Relaxed structures from a DFT study of a free-standing (010) film of 6 cation layers cut from monoclinic (P21/c) ZrO2; at +3% biaxial strain, bare

They can include metastable forms, forms that only their symmetry keeps from distorting, and reference structures, such as a clean host or a free molecule. Many lattices were held, and may come from another functional. Learned potentials proposed many of the starting structures, and made any amorphous part.

A bulk crystal (ZrO2), relaxed in r2SCAN+rVV10 with the lattice of the film's plane held:
{"group": "P2_1/c", "cell": {"a": 5.284, "b": 5.094, "c": 5.45, "beta": 99.13}, "sites": [["O", "4e", 0.0578, 0.6938, 0.368], ["O", "4e", 0.4551, 0.2467, 0.4691], ["Zr", "4e", 0.2725, 0.5401, 0.71]]}

A film (24 O and 12 Zr atoms), relaxed in r2SCAN+rVV10:
36
Lattice="5.2836 0 0 0.8652 5.3809 0 0 0 28.7" pbc="T T F"
O 2.748 0.214 6.984
O 0.497 2.859 7.014
Zr 1.637 1.525 8.003
Zr 4.702 4.233 8.006
O 0.088 0.189 8.706
O 3.15 2.913 8.806
O 2.754 0.215 9.55
O 0.497 2.907 9.594
Zr 4.289 1.51 10.151
Zr 2.061 4.188 10.63
O 0.316 0.567 11.369
O 3.158 2.479 11.556
O 3.427 5.042 12.038
O 0.812 3.347 12.144
Zr 1.63 1.447 12.86
Zr 4.393 3.724 13.274
O 5.144 1.729 13.907
O 2.762 2.759 14.215
O 2.329 0.069 14.485
O 5.577 4.419 14.793
Zr 3.96 1.034 15.426
Zr 2.063 4.138 15.84
O 0.379 0.657 16.557
O 2.994 2.351 16.662
O 3.59 5.169 17.144
O 0.748 3.258 17.331
Zr 1.628 1.498 18.071
Zr 4.722 4.2 18.549
O 0.065 0.216 19.106
O 3.187 2.906 19.15
O 2.718 0.223 19.894
O 0.521 2.879 19.994
Zr 4.27 1.542 20.694
Zr 2.07 4.216 20.697
O 0.066 0.168 21.686
O 3.181 2.905 21.716
